Relaxed surfaces of CrTi3C4 (Cmmm)

Miller indices refer to the conventional cell with roughly a = 8.6 Å, b = 6.0 Å, c = 3.0 Å. A slab's termination, or an adsorbate's site, needn't be the most stable one. Unless it was free, the lattice is the bulk crystal's, which may come from another functional.

A (021) slab (16 C, 4 Cr and 12 Ti atoms, net moment 4.2 μB), relaxed in r2SCAN:
32
Lattice="6.039 0 0 0.0415 6.0389 0 0 0 21.1922" pbc="T T F"
C 3.051 3.03 7.368
C 5.984 3.022 7.38
C 3.064 5.963 7.38
C 6.007 5.966 7.371
Ti 1.494 1.484 7.459
Ti 4.507 1.47 7.458
Ti 1.501 4.497 7.458
Cr 4.506 4.476 7.626
C 1.502 1.491 9.525
C 4.5 1.481 9.513
Cr 3.015 2.995 9.532
C 1.512 4.489 9.513
C 4.508 4.477 9.461
Ti 6.049 2.961 9.558
Ti 3.003 6.028 9.558
Ti 6.059 6.018 9.558
Ti 4.462 1.48 11.634
Ti 1.511 4.452 11.634
Ti 4.493 4.462 11.634
Cr 1.457 1.447 11.66
C 2.97 2.95 11.667
C 6.011 2.96 11.679
C 3.001 5.991 11.679
C 6.044 6.003 11.731
Cr 6.046 6.004 13.567
Ti 2.977 2.957 13.733
Ti 6.004 2.971 13.734
Ti 3.013 5.983 13.734
C 1.421 1.411 13.824
C 4.527 1.419 13.812
C 1.45 4.517 13.812
C 4.545 4.514 13.821

A (021) slab with H added as an adsorbate (16 C, 4 Cr, 1 H and 12 Ti atoms, net moment 3.4 μB), relaxed in r2SCAN with the first 16 atoms held:
33
Lattice="6.039 0 0 0.0415 6.0389 0 0 0 21.1922" pbc="T T F"
C 3.051 3.03 6.118
C 5.984 3.022 6.13
C 3.064 5.963 6.13
C 6.007 5.966 6.121
Ti 1.494 1.484 6.209
Ti 4.507 1.47 6.208
Ti 1.501 4.497 6.208
Cr 4.506 4.476 6.376
C 4.508 4.477 8.211
C 1.502 1.491 8.275
C 4.5 1.481 8.263
Cr 3.015 2.995 8.282
Ti 6.049 2.961 8.308
C 1.512 4.489 8.263
Ti 3.003 6.028 8.308
Ti 6.059 6.018 8.308
Cr 1.454 1.444 10.394
Ti 4.467 1.473 10.377
C 2.976 2.956 10.419
C 6.007 2.962 10.435
Ti 1.503 4.457 10.377
Ti 4.495 4.464 10.383
C 3.003 5.986 10.435
C 6.041 6 10.458
Cr 0.012 0.012 12.322
Ti 2.941 2.922 12.455
Ti 6.017 2.944 12.46
Ti 2.985 5.998 12.461
C 1.428 1.419 12.584
C 4.533 1.423 12.566
C 1.453 4.525 12.567
C 4.537 4.507 12.647
H 4.474 4.417 13.759

A (021) slab with S added as an adsorbate (16 C, 4 Cr, 1 S and 12 Ti atoms, net moment 4.1 μB), relaxed in r2SCAN with the first 16 atoms held:
33
Lattice="6.039 0 0 0.0415 6.0389 0 0 0 21.1922" pbc="T T F"
C 3.051 3.03 6.118
C 5.984 3.022 6.13
C 3.064 5.963 6.13
C 6.007 5.966 6.121
Ti 1.494 1.484 6.209
Ti 4.507 1.47 6.208
Ti 1.501 4.497 6.208
Cr 4.506 4.476 6.376
C 4.508 4.477 8.211
C 1.502 1.491 8.275
C 4.5 1.481 8.263
Cr 3.015 2.995 8.282
Ti 6.049 2.961 8.308
C 1.512 4.489 8.263
Ti 3.003 6.028 8.308
Ti 6.059 6.018 8.308
Cr 1.462 1.452 10.391
Ti 4.461 1.481 10.383
C 2.975 2.955 10.425
C 6.013 2.961 10.437
Ti 1.512 4.45 10.384
Ti 4.489 4.457 10.427
C 3.002 5.992 10.437
C 6.051 6.01 10.442
Cr 0.025 0.03 12.281
C 4.558 1.398 12.538
Ti 2.948 2.927 12.515
Ti 6.009 2.959 12.512
C 1.434 4.545 12.539
C 4.578 4.548 12.528
Ti 2.997 5.988 12.509
C 1.442 1.434 12.582
S 4.272 4.216 14.224
